Relaxed structures from a DFT study of an O vacancy holding one H in amorphous Ga-Zn oxide (Ga:Zn = 5:1)

They can include metastable forms and reference structures, such as a clean host or a free molecule. Learned potentials proposed many of the starting structures, and made any amorphous part.

A periodic cell (Ga60HO101Zn12, charge -1), relaxed in HSE06:
174
Lattice="12.78 0 0 0 12.78 0 0 0 12.78" pbc="T T T"
Zn 9.52 3.923 0.152
Ga 9.915 8.766 0.235
O 11.973 5.712 0.361
Ga 0.933 6.177 0.37
O 1.687 4.505 0.477
O 6.755 5.235 0.476
Ga 7.174 9.259 0.649
O 10.757 10.431 0.606
O 8.337 7.801 0.738
O 5.039 2.154 0.772
O 8.247 2.438 0.826
O 11.018 2.737 0.846
O 0.653 9.423 0.924
O 2.339 12.488 0.899
Ga 0.164 3.28 1.01
Ga 0.635 0.084 1.35
Zn 4.948 4.277 1.31
Ga 8.095 12.348 1.36
Zn 4.065 0.517 1.533
Ga 7.97 6.166 1.467
O 9.524 5.258 1.582
Ga 4.582 7.5 1.567
Ga 6.631 2.157 1.685
O 10.883 8.285 1.82
O 7.842 10.589 1.835
O 9.59 0.285 2.141
O 0.876 1.823 2.083
O 1.3 6.745 2.088
O 6.13 8.363 2.056
Ga 9.683 2.181 2.186
Zn 10.895 6.419 2.196
O 3.336 8.752 2.217
Ga 11.697 9.966 2.239
O 4.355 5.88 2.271
Ga 1.498 8.585 2.28
O 6.805 0.464 2.352
O 12.441 11.81 2.487
O 12.71 4.282 2.66
O 6.023 3.458 2.82
O 4.545 11.95 2.962
O 7.313 6.18 3.203
O 3.751 1.797 3.255
Ga 1.393 5.328 3.275
O 11.037 1.802 3.447
Ga 11.008 12.585 3.402
O 8.682 3.262 3.451
O 0.288 9.205 3.498
Ga 8.575 10.446 3.517
O 10.365 10.742 3.535
Ga 1.994 1.835 3.614
Ga 6.753 7.902 3.822
O 2.774 4.326 3.918
Ga 7.143 4.485 3.933
Ga 12.205 3.042 3.993
Ga 3.849 8.946 4.013
Ga 5.984 12.634 4.005
O 8.45 8.701 4.085
Zn 4.215 5.716 4.239
O 10.793 6.648 4.26
Ga 3.275 11.964 4.294
O 1.71 0.158 4.438
Ga 4.852 2.714 4.447
O 5.536 9.277 4.526
O 3.2 7.35 4.64
O 2.704 10.235 4.601
O 7.509 11.582 4.562
O 6.324 1.551 4.832
O 0.964 2.677 4.894
O 5.494 4.418 5.018
O 0.785 5.539 5.01
Ga 9.38 3.428 5.13
Ga 9.834 7.963 5.091
Ga 1.001 9.712 5.106
O 11.463 12.733 5.205
O 11.14 3.927 5.27
Ga 11.807 5.646 5.387
O 6.273 7.18 5.514
O 4.516 12.59 5.475
O 8.169 4.766 5.563
Ga 2.103 4.093 5.748
O 9.057 1.878 6.041
O 3.634 2.613 6.013
Ga 0.634 0.041 6.061
O 11.029 9.011 6.058
O 0.328 10.98 6.144
O 1.064 8.19 6.188
Ga 5.578 8.798 6.427
Zn 11.141 10.951 6.402
Ga 7.6 11.104 6.385
Ga 7.241 1.47 6.466
Ga 7.472 6.205 6.527
Ga 2.648 7.159 6.489
Ga 10.464 0.775 6.634
O 3.26 5.416 6.56
O 8.882 7.435 6.617
H 9.732 11.92 6.673
Ga 3.775 0.906 6.767
O 5.846 10.576 6.9
O 12.306 1.298 7.048
Zn 5.016 4.361 6.999
O 11.755 6.295 7.107
Ga 12.269 8.084 7.108
O 3.897 8.424 7.094
O 2.15 0.105 7.241
O 7.203 12.652 7.342
O 6.356 2.719 7.395
O 1.281 3.995 7.439
Ga 8.364 9.083 7.493
O 6.322 5.685 7.879
O 6.698 8.351 7.978
Ga 0.047 2.699 8.087
O 4.457 0.305 8.393
O 9.886 0.971 8.423
O 11.759 11.416 8.378
Ga 5.706 11.66 8.417
O 11.252 3.629 8.537
Ga 11.201 5.436 8.642
O 2.049 7.464 8.657
Ga 3.26 9.038 8.742
O 1.834 10.294 8.692
Ga 2.614 3.779 8.817
O 12.097 8.597 8.827
O 4.441 3.745 8.868
Ga 2.814 11.985 8.851
Ga 5.936 7.09 9.028
O 9.648 6.341 9.091
O 9.111 9.464 9.137
O 1.484 2.348 9.193
Ga 6.228 3.012 9.173
Ga 0.097 10.245 9.177
O 4.229 10.671 9.224
Zn 9.655 2.67 9.331
O 7.999 3.77 9.427
Ga 11.013 12.719 9.389
Zn 10.375 8.171 9.694
O 4.538 8.008 9.858
Ga 1.291 6.528 9.984
O 6.931 11.408 9.959
Ga 8.404 5.4 10.103
O 12.273 5.953 10.081
O 12.174 1.046 10.247
O 2.19 4.935 10.247
O 2.034 12.558 10.44
O 6.8 6.323 10.518
Ga 8.604 10.652 10.457
O 6.337 1.986 10.665
O 10.162 11.712 10.738
Ga 1.297 1.456 10.781
O 12.762 10.281 11.066
O 9.764 2.127 11.227
O 9.631 5.111 11.446
O 2.897 2.288 11.456
Ga 4.501 8.924 11.471
Ga 11.132 6.152 11.601
O 10.73 7.925 11.569
Ga 6.171 11.682 11.642
Zn 7.962 1.609 11.663
Zn 4.712 1.702 11.65
O 1.318 7.326 11.729
O 2.887 9.761 11.692
Ga 2.747 4.047 11.801
Ga 11.423 1.69 11.919
Ga 5.697 5.898 11.953
Ga 1.17 9.2 12.002
O 8.489 9.745 12.025
Ga 11.473 11.312 12.013
Zn 2.913 11.748 11.976
O 0.289 2.569 12.055
O 4.677 12.546 12.088
O 4.435 4.612 12.156
O 5.817 9.937 12.284
O 7.63 12.57 12.395
O 4.736 7.407 12.516
O 12.143 0.09 12.723

A periodic cell (Ga60HO101Zn12, charge +1), relaxed in r2SCAN:
174
Lattice="12.78 0 0 0 12.78 0 0 0 12.78" pbc="T T T"
O 12.12 0.077 0.06
Zn 9.469 3.871 0.19
Ga 9.907 8.726 0.223
O 11.968 5.576 0.344
O 6.769 5.187 0.423
Ga 0.901 6.146 0.414
O 1.703 4.484 0.561
Ga 7.139 9.233 0.626
O 10.729 10.412 0.61
O 5.006 2.152 0.758
O 8.323 7.796 0.772
O 8.269 2.373 0.867
O 0.633 9.489 0.949
O 10.99 2.686 0.954
Ga 0.118 3.305 1.039
O 2.292 12.484 0.981
Zn 4.97 4.23 1.26
Ga 7.953 6.14 1.438
Ga 8.073 12.335 1.374
Ga 0.593 0.095 1.504
Zn 4.096 0.44 1.535
Ga 4.521 7.468 1.508
O 9.515 5.243 1.581
Ga 6.614 2.128 1.651
O 10.946 8.216 1.765
O 7.792 10.567 1.813
O 6.047 8.361 2.037
O 3.327 8.841 2.048
O 1.284 6.76 2.1
O 0.853 1.874 2.163
O 4.293 5.822 2.156
Zn 10.895 6.371 2.221
Ga 11.729 9.937 2.184
O 9.529 0.25 2.272
O 6.722 0.424 2.312
Ga 9.699 2.135 2.304
Ga 1.508 8.598 2.282
O 12.662 4.303 2.71
O 12.378 11.834 2.659
O 6.066 3.445 2.799
O 4.552 11.838 2.989
Ga 1.422 5.299 3.23
O 7.238 6.166 3.153
O 3.841 1.712 3.268
O 8.765 3.306 3.511
O 0.29 9.191 3.508
Ga 8.515 10.369 3.483
O 10.337 10.605 3.467
Ga 2.09 1.981 3.608
Ga 10.856 12.485 3.579
O 11.04 1.691 3.692
O 2.797 4.239 3.821
Ga 6.702 7.882 3.787
Ga 3.965 9.183 3.782
Ga 7.19 4.486 3.919
Ga 12.236 3.009 4.034
O 8.415 8.621 4.03
Ga 6.002 12.606 4.005
Zn 4.292 5.662 4.106
O 10.818 6.601 4.288
O 3.401 7.46 4.348
Ga 3.293 12.039 4.314
Ga 4.946 2.7 4.411
O 1.76 0.271 4.456
O 5.602 9.368 4.502
O 7.534 11.568 4.529
O 2.72 10.283 4.585
H 10.833 9.824 4.707
O 6.414 1.543 4.802
O 1.021 2.735 4.937
O 5.553 4.418 4.992
O 0.934 5.645 4.995
Ga 9.784 7.885 5.058
Ga 0.998 9.775 5.09
Ga 9.468 3.625 5.176
O 11.26 3.996 5.337
Ga 11.956 5.735 5.417
O 8.216 4.922 5.535
O 6.263 7.227 5.515
O 10.479 12.377 5.493
O 4.573 12.617 5.495
O 10.924 9.283 5.56
Ga 2.189 4.119 5.729
O 0.264 11.173 5.948
O 3.697 2.649 5.988
Ga 0.887 0.114 6.128
Ga 2.839 7.226 6.08
O 9.075 2.154 6.192
O 1.219 8.238 6.152
Ga 7.295 1.535 6.448
O 3.37 5.494 6.356
Ga 5.592 8.856 6.389
Ga 7.652 11.153 6.353
Ga 7.477 6.292 6.549
Ga 10.47 1.02 6.63
Zn 11.207 10.903 6.618
O 8.931 7.512 6.654
Ga 3.951 0.985 6.813
O 12.349 1.335 6.812
O 5.907 10.624 6.901
Zn 5.04 4.378 6.974
O 3.908 8.406 7.07
O 11.966 6.296 7.19
O 2.292 0.168 7.307
O 7.328 12.702 7.314
O 6.262 2.672 7.381
O 1.384 4.036 7.44
Ga 8.382 9.152 7.514
Ga 0.292 7.735 7.641
Ga 0.084 2.748 7.944
O 6.321 5.701 7.865
O 6.71 8.382 7.962
O 9.917 0.942 8.388
O 11.792 11.498 8.364
Ga 5.782 11.693 8.43
O 4.563 0.357 8.458
O 11.253 3.573 8.455
Ga 11.186 5.388 8.619
O 11.977 8.757 8.644
O 1.824 10.299 8.616
Ga 3.287 9.098 8.688
O 1.768 7.466 8.762
Ga 2.615 3.694 8.897
O 4.43 3.755 8.854
Ga 2.885 12.018 8.9
O 9.631 6.288 9.05
Ga 5.912 7.114 9.002
O 1.403 2.299 9.157
Ga 6.196 2.964 9.174
O 9.139 9.481 9.152
Ga 0.096 10.287 9.2
O 4.252 10.691 9.185
Zn 9.638 2.652 9.337
O 7.978 3.725 9.395
Ga 10.98 12.72 9.445
Zn 10.38 8.122 9.647
O 4.447 8.002 9.799
O 6.933 11.423 9.972
Ga 8.37 5.366 10.08
O 12.217 5.928 10.094
Ga 1.246 6.418 10.148
O 12.164 0.958 10.347
O 2.173 4.871 10.312
O 6.785 6.339 10.487
Ga 8.592 10.639 10.486
O 2.026 12.537 10.455
O 6.323 1.943 10.675
Ga 1.241 1.437 10.788
O 10.149 11.702 10.763
O 12.738 10.281 11.068
O 9.764 2.087 11.228
O 2.866 2.264 11.4
O 9.575 5.046 11.449
Ga 4.456 8.908 11.449
O 10.713 7.876 11.541
Zn 4.684 1.681 11.646
Ga 11.069 6.091 11.629
O 2.848 9.772 11.645
Zn 7.955 1.587 11.668
Ga 6.14 11.68 11.661
O 1.298 7.316 11.804
Ga 2.741 3.999 11.881
Ga 5.689 5.864 11.915
Ga 11.401 1.66 12.001
Ga 1.146 9.208 12.025
O 8.472 9.704 12.027
Ga 11.468 11.329 12.048
Zn 2.844 11.752 12.049
O 0.248 2.586 12.083
O 4.456 4.544 12.1
O 5.788 9.915 12.249
O 4.636 12.528 12.151
O 7.627 12.546 12.396
O 4.705 7.371 12.454

A periodic cell (Ga60HO101Zn12, charge +1), relaxed in HSE06:
174
Lattice="12.78 0 0 0 12.78 0 0 0 12.78" pbc="T T T"
O 12.114 0.068 0.055
Zn 9.483 3.893 0.217
Ga 9.901 8.737 0.219
O 6.761 5.207 0.422
O 11.944 5.623 0.355
Ga 0.885 6.141 0.42
O 1.677 4.48 0.533
Ga 7.139 9.246 0.627
O 10.745 10.409 0.595
O 5.021 2.152 0.763
O 8.315 7.808 0.764
O 8.271 2.382 0.866
O 10.994 2.688 0.948
O 0.634 9.471 0.945
Ga 0.134 3.272 1.044
O 2.29 12.481 0.975
Zn 4.98 4.236 1.258
Ga 7.937 6.16 1.438
Ga 8.075 12.342 1.376
Ga 0.591 0.08 1.488
Zn 4.082 0.462 1.54
Ga 4.528 7.473 1.503
O 9.493 5.266 1.596
Ga 6.623 2.132 1.659
O 10.926 8.238 1.77
O 7.796 10.576 1.813
O 6.048 8.367 2.037
O 4.301 5.831 2.147
O 1.28 6.749 2.103
O 3.32 8.818 2.068
O 0.86 1.848 2.159
Zn 10.876 6.396 2.224
Ga 11.724 9.943 2.181
O 9.533 0.255 2.266
O 6.742 0.436 2.323
Ga 9.703 2.134 2.298
Ga 1.499 8.585 2.279
O 12.374 11.832 2.649
O 12.676 4.28 2.699
O 6.069 3.447 2.8
O 4.552 11.876 2.989
Ga 1.403 5.297 3.243
O 7.225 6.175 3.153
O 3.822 1.743 3.267
O 8.761 3.301 3.502
O 0.297 9.196 3.505
Ga 8.515 10.374 3.48
O 10.332 10.615 3.462
Ga 2.072 1.949 3.617
Ga 10.857 12.49 3.569
O 11.045 1.695 3.678
O 2.792 4.271 3.841
Ga 6.7 7.892 3.788
Ga 3.949 9.149 3.8
Ga 7.181 4.492 3.912
Ga 12.229 3.017 4.036
O 8.409 8.631 4.033
Ga 6.005 12.616 4.002
Zn 4.282 5.657 4.092
O 10.809 6.613 4.302
Ga 3.3 12.024 4.32
Ga 4.935 2.702 4.419
O 3.396 7.443 4.372
O 1.77 0.255 4.476
O 5.583 9.359 4.504
O 7.524 11.562 4.526
O 2.72 10.274 4.58
H 10.815 9.831 4.706
O 6.399 1.543 4.811
O 1.019 2.739 4.92
O 5.544 4.418 4.986
O 0.904 5.632 4.998
Ga 9.772 7.893 5.063
Ga 1.003 9.761 5.09
Ga 9.452 3.616 5.165
O 11.239 4 5.321
Ga 11.935 5.734 5.427
O 8.207 4.917 5.524
O 6.272 7.241 5.514
O 10.502 12.388 5.485
O 4.571 12.613 5.495
O 10.902 9.294 5.554
Ga 2.186 4.122 5.726
O 3.698 2.638 5.991
O 0.28 11.157 5.956
Ga 0.89 0.097 6.142
Ga 2.844 7.219 6.104
O 9.075 2.144 6.18
O 1.223 8.229 6.159
Ga 7.644 11.154 6.346
Ga 7.294 1.535 6.448
O 3.351 5.49 6.388
Ga 5.592 8.857 6.39
Ga 7.471 6.287 6.539
Ga 10.478 1.024 6.621
Zn 11.216 10.909 6.611
O 8.921 7.507 6.654
Ga 3.945 0.975 6.807
O 12.36 1.332 6.811
O 5.912 10.62 6.908
Zn 5.037 4.376 6.975
O 3.91 8.41 7.074
O 11.965 6.289 7.198
O 2.294 0.161 7.316
O 7.329 12.701 7.306
O 6.282 2.68 7.386
O 1.388 4.012 7.433
Ga 8.37 9.143 7.516
Ga 0.296 7.723 7.646
Ga 0.091 2.74 7.948
O 6.317 5.711 7.856
O 6.703 8.383 7.964
O 4.568 0.349 8.444
O 9.938 0.941 8.377
O 11.799 11.489 8.367
Ga 5.788 11.694 8.43
O 11.268 3.575 8.458
Ga 11.196 5.384 8.63
O 11.988 8.754 8.643
O 1.835 10.294 8.632
Ga 3.302 9.11 8.688
O 1.762 7.455 8.766
Ga 2.619 3.696 8.89
O 4.432 3.743 8.851
Ga 2.894 12.02 8.905
Ga 5.916 7.113 9.001
O 9.643 6.279 9.062
O 9.128 9.475 9.149
O 1.405 2.307 9.165
Ga 6.205 2.969 9.173
Ga 0.104 10.28 9.198
O 4.258 10.697 9.183
Zn 9.648 2.65 9.336
O 7.987 3.73 9.395
Ga 10.99 12.717 9.439
Zn 10.381 8.125 9.637
O 4.455 8.011 9.798
O 6.939 11.426 9.972
Ga 8.376 5.363 10.087
O 12.218 5.926 10.105
Ga 1.246 6.414 10.155
O 12.177 0.942 10.348
O 2.178 4.872 10.302
O 6.779 6.323 10.479
Ga 8.596 10.637 10.481
O 2.045 12.544 10.456
O 6.329 1.961 10.676
O 10.158 11.69 10.747
Ga 1.252 1.436 10.786
O 12.75 10.275 11.065
O 9.776 2.062 11.215
O 2.871 2.271 11.4
Ga 4.462 8.912 11.448
O 9.577 5.046 11.456
O 10.691 7.881 11.536
Ga 11.06 6.105 11.628
Zn 7.962 1.591 11.673
Zn 4.692 1.684 11.65
O 2.853 9.764 11.657
Ga 6.151 11.681 11.66
O 1.294 7.308 11.809
Ga 2.74 4.004 11.871
Ga 5.683 5.869 11.912
Ga 11.405 1.651 11.994
Ga 1.152 9.2 12.025
O 8.471 9.72 12.029
Ga 11.474 11.324 12.033
Zn 2.863 11.75 12.049
O 0.253 2.559 12.09
O 4.444 4.561 12.105
O 4.649 12.529 12.137
O 5.794 9.918 12.242
O 7.626 12.552 12.403
O 4.716 7.381 12.453

A periodic cell (Ga60HO101Zn12, charge +1), relaxed in r2SCAN:
174
Lattice="12.78 0 0 0 12.78 0 0 0 12.78" pbc="T T T"
O 12.098 0.043 0.035
Zn 9.529 3.871 0.158
O 12.029 5.386 0.27
Ga 9.923 8.664 0.269
O 6.766 5.159 0.436
Ga 0.897 6.134 0.43
Ga 7.22 9.357 0.524
O 1.732 4.478 0.569
O 10.717 10.381 0.616
O 4.974 2.346 0.676
O 8.315 2.442 0.786
O 10.993 2.665 0.934
O 2.273 12.576 0.946
Ga 0.073 3.384 0.981
O 8.207 7.889 0.979
O 0.583 9.494 0.993
Zn 4.87 4.329 1.258
Ga 8.207 12.346 1.291
O 9.574 5.331 1.442
Ga 7.962 6.119 1.405
Ga 0.563 0.117 1.482
Zn 4.032 0.583 1.455
Ga 6.629 2.332 1.473
Ga 4.529 7.557 1.59
O 10.955 8.185 1.782
O 7.797 10.619 1.803
O 6.762 0.554 1.965
O 1.246 6.771 2.115
O 3.294 8.857 2.132
O 0.793 1.896 2.177
O 4.277 5.894 2.197
Ga 11.707 9.927 2.241
O 9.537 0.276 2.291
Ga 9.725 2.148 2.292
Zn 10.89 6.366 2.312
Ga 1.502 8.626 2.315
O 12.653 4.325 2.703
O 5.739 8.489 2.686
O 12.388 11.845 2.657
O 6.064 3.488 2.779
O 4.609 12.002 2.977
O 3.841 1.787 3.167
Ga 1.428 5.304 3.224
O 7.342 6.114 3.151
O 8.785 3.321 3.474
Ga 8.509 10.389 3.512
O 10.317 10.61 3.479
Ga 6.158 0.026 3.587
Ga 2.091 1.946 3.566
O 0.298 9.211 3.551
Ga 10.868 12.456 3.582
O 11.03 1.673 3.698
O 2.82 4.276 3.848
Ga 4.179 9.131 3.842
Ga 7.174 4.461 3.946
Ga 6.888 7.738 3.906
Ga 12.263 2.965 3.963
O 8.49 8.646 4.082
Zn 4.275 5.746 4.158
O 10.818 6.61 4.284
Ga 4.878 2.759 4.364
O 7.356 11.602 4.361
Ga 3.439 12.03 4.385
O 1.921 0.272 4.464
O 3.481 7.516 4.525
O 2.84 10.293 4.552
O 6.387 1.565 4.666
O 1.035 2.703 4.901
O 5.517 4.425 5.001
O 0.924 5.641 4.986
O 5.544 9.655 5.029
Ga 9.926 7.998 5.125
Ga 1.101 9.844 5.068
Ga 9.474 3.623 5.154
O 11.267 3.936 5.288
Ga 11.932 5.666 5.367
O 6.25 7.151 5.525
O 10.474 12.364 5.47
O 8.152 4.82 5.583
Ga 2.147 4.118 5.713
O 4.729 12.48 5.703
O 0.342 11.259 5.895
Ga 6.22 11.262 5.859
O 3.745 2.588 5.962
O 11.252 8.975 5.991
Ga 0.977 0.188 6.099
O 9.071 2.131 6.173
Ga 2.744 7.26 6.21
O 1.207 8.344 6.224
Ga 7.334 1.475 6.266
O 3.28 5.502 6.407
Zn 11.236 10.856 6.456
Ga 10.515 1.001 6.593
Ga 7.529 6.289 6.639
O 8.99 7.429 6.609
Ga 5.589 8.63 6.626
O 12.373 1.326 6.792
H 8.275 12.039 6.833
Zn 4.901 4.475 6.937
O 7.418 12.498 6.87
Ga 4.218 1.042 7.001
O 11.919 6.251 7.116
Ga 12.404 8.046 7.144
O 2.357 0.358 7.305
O 3.909 8.26 7.281
O 6.035 2.01 7.435
O 1.368 3.985 7.418
Ga 8.421 9.266 7.395
O 5.839 10.39 7.411
Ga 0.079 2.718 7.95
O 6.314 5.519 7.857
O 6.833 8.072 7.958
O 9.933 0.8 8.331
O 11.897 11.374 8.315
O 11.242 3.542 8.401
Ga 11.207 5.372 8.582
O 4.439 12.73 8.637
O 4.417 3.607 8.731
O 1.96 10.397 8.682
O 12.004 8.611 8.816
Ga 2.585 3.688 8.893
O 1.786 7.711 8.943
Ga 3.23 8.864 8.915
Ga 5.556 11.27 8.94
Ga 2.637 12.146 8.884
O 9.62 6.214 9.007
Ga 6.199 2.885 9.08
Ga 5.922 6.92 9.065
O 1.389 2.286 9.17
O 7.986 3.59 9.195
O 9.053 9.437 9.166
Ga 0.183 10.147 9.198
Zn 9.699 2.544 9.265
Ga 11.075 12.602 9.373
Zn 10.272 8.074 9.681
O 4.373 10.158 9.827
Ga 8.407 5.206 9.995
O 4.506 7.63 10.013
O 12.226 5.86 10.067
Ga 1.206 6.501 10.094
O 6.961 11.472 10.114
O 2.156 4.926 10.235
O 12.173 0.938 10.285
O 6.886 6.175 10.494
Ga 8.636 10.629 10.485
O 2.031 12.582 10.556
O 6.321 1.965 10.659
O 10.215 11.643 10.73
Ga 1.244 1.478 10.827
O 0.022 10.239 11.078
O 9.788 2.025 11.151
O 2.886 2.389 11.317
O 9.638 4.883 11.333
Ga 4.565 9.016 11.406
Zn 7.984 1.623 11.596
Zn 4.658 1.756 11.595
Ga 11.094 5.978 11.594
O 10.622 7.738 11.585
Ga 2.74 4.118 11.828
O 1.244 7.293 11.832
Ga 6.186 11.818 11.809
Ga 11.401 1.601 11.947
Ga 5.742 5.983 11.943
O 2.897 9.704 11.936
O 8.535 9.628 11.995
Ga 11.504 11.254 12.042
O 0.237 2.55 12.076
O 4.369 4.823 12.126
Ga 1.167 9.17 12.094
Zn 2.883 11.685 12.096
O 4.638 12.637 12.215
O 7.803 12.556 12.32
O 5.803 10.091 12.403
O 5.139 7.622 12.634

A periodic cell (Ga60HO101Zn12, charge +1), relaxed in HSE06:
174
Lattice="12.78 0 0 0 12.78 0 0 0 12.78" pbc="T T T"
O 12.092 0.038 0.026
Zn 9.537 3.89 0.183
O 12.035 5.358 0.239
Ga 9.94 8.663 0.258
O 6.761 5.184 0.436
Ga 0.885 6.123 0.433
O 1.729 4.476 0.549
Ga 7.25 9.378 0.506
O 10.741 10.37 0.597
O 4.987 2.339 0.683
O 8.311 2.449 0.778
O 10.991 2.666 0.926
O 2.268 12.585 0.945
Ga 0.07 3.384 0.968
O 8.211 7.901 0.967
O 0.59 9.485 0.989
Zn 4.882 4.332 1.251
Ga 8.203 12.351 1.296
O 9.564 5.36 1.447
Ga 7.949 6.139 1.405
Ga 0.556 0.121 1.469
Zn 4.017 0.606 1.465
Ga 6.636 2.331 1.485
Ga 4.531 7.561 1.592
O 10.959 8.199 1.779
O 7.802 10.624 1.802
O 6.781 0.563 1.987
O 1.233 6.764 2.114
O 3.286 8.838 2.15
O 0.786 1.887 2.179
O 4.284 5.899 2.185
Ga 11.711 9.937 2.234
O 9.543 0.278 2.276
Ga 9.727 2.143 2.28
Ga 1.495 8.617 2.311
Zn 10.839 6.406 2.351
O 12.383 11.848 2.644
O 12.655 4.314 2.689
O 5.722 8.482 2.71
O 6.066 3.487 2.78
O 4.599 12.046 2.986
O 3.816 1.833 3.167
Ga 1.399 5.306 3.231
O 7.34 6.122 3.153
O 8.779 3.314 3.455
O 0.307 9.223 3.547
Ga 8.509 10.388 3.511
O 10.31 10.621 3.46
Ga 6.158 0.034 3.596
Ga 2.071 1.926 3.574
Ga 10.867 12.458 3.569
O 11.028 1.674 3.685
Ga 12.256 2.967 3.95
O 2.804 4.321 3.872
Ga 7.16 4.466 3.938
Ga 6.885 7.741 3.915
Ga 4.174 9.114 3.855
Zn 4.26 5.745 4.137
O 8.485 8.649 4.087
O 10.793 6.621 4.309
Ga 4.866 2.757 4.383
O 7.341 11.59 4.352
Ga 3.444 12.025 4.399
O 1.929 0.269 4.489
O 3.48 7.511 4.545
O 2.845 10.291 4.552
O 6.38 1.567 4.675
O 1.029 2.719 4.884
O 5.502 4.43 4.993
O 0.882 5.635 4.985
O 5.533 9.652 5.041
Ga 9.455 3.602 5.133
Ga 1.111 9.837 5.067
Ga 9.899 8.002 5.154
O 11.242 3.934 5.263
Ga 11.898 5.657 5.374
O 6.253 7.16 5.532
O 10.499 12.367 5.46
O 8.138 4.8 5.568
Ga 2.116 4.149 5.709
O 4.737 12.472 5.707
O 0.359 11.246 5.902
Ga 6.224 11.251 5.86
O 3.76 2.575 5.974
O 11.239 8.971 5.996
Ga 0.985 0.172 6.119
O 9.071 2.115 6.158
Ga 2.751 7.268 6.225
O 1.204 8.337 6.228
Ga 7.335 1.462 6.268
O 3.246 5.509 6.442
Zn 11.248 10.857 6.456
Ga 10.525 0.999 6.582
Ga 7.518 6.269 6.623
O 8.973 7.401 6.62
Ga 5.588 8.633 6.638
O 12.383 1.323 6.79
H 8.285 12.021 6.801
O 7.437 12.484 6.849
Zn 4.882 4.488 6.935
Ga 4.228 1.032 7.004
O 11.905 6.251 7.115
Ga 12.393 8.043 7.133
O 2.364 0.354 7.316
O 3.908 8.266 7.293
O 6.049 1.984 7.449
O 1.366 3.969 7.414
Ga 8.405 9.27 7.397
O 5.833 10.397 7.414
O 6.306 5.532 7.848
Ga 0.083 2.709 7.955
O 6.821 8.089 7.971
O 9.955 0.801 8.318
O 11.907 11.368 8.32
O 11.254 3.543 8.401
Ga 11.217 5.369 8.587
O 4.443 12.72 8.636
O 4.42 3.599 8.724
O 1.968 10.405 8.688
O 12.01 8.614 8.802
Ga 2.59 3.691 8.884
Ga 3.239 8.873 8.926
Ga 5.558 11.265 8.945
Ga 2.645 12.147 8.892
O 9.636 6.201 9.029
O 1.792 7.741 8.993
Ga 6.202 2.877 9.078
Ga 5.935 6.923 9.068
O 1.392 2.298 9.175
O 7.985 3.594 9.191
O 9.054 9.436 9.163
Ga 0.195 10.139 9.195
Zn 9.703 2.542 9.259
Ga 11.086 12.603 9.367
Zn 10.277 8.074 9.676
O 4.379 10.157 9.835
Ga 8.411 5.199 10.002
O 4.527 7.636 10.018
O 12.238 5.861 10.063
Ga 1.215 6.502 10.108
O 6.966 11.468 10.115
O 2.169 4.932 10.225
O 12.185 0.932 10.279
O 6.885 6.162 10.492
Ga 8.645 10.631 10.473
O 2.042 12.591 10.557
O 6.326 1.975 10.659
O 10.225 11.639 10.715
Ga 1.256 1.482 10.825
O 9.796 2.002 11.136
O 0.032 10.231 11.074
O 2.894 2.397 11.313
O 9.639 4.872 11.337
Ga 4.567 9.014 11.411
Zn 7.991 1.621 11.602
Zn 4.667 1.755 11.603
Ga 11.095 5.967 11.581
O 10.619 7.722 11.583
Ga 2.747 4.123 11.819
O 1.237 7.287 11.846
Ga 6.19 11.814 11.806
Ga 11.406 1.595 11.933
Ga 5.735 5.991 11.939
O 2.901 9.703 11.94
O 8.56 9.639 11.987
Ga 11.512 11.252 12.025
O 0.242 2.529 12.081
O 4.375 4.821 12.12
Ga 1.175 9.164 12.094
Zn 2.892 11.691 12.101
O 4.649 12.632 12.209
O 7.794 12.556 12.331
O 5.823 10.082 12.391
O 5.127 7.622 12.636
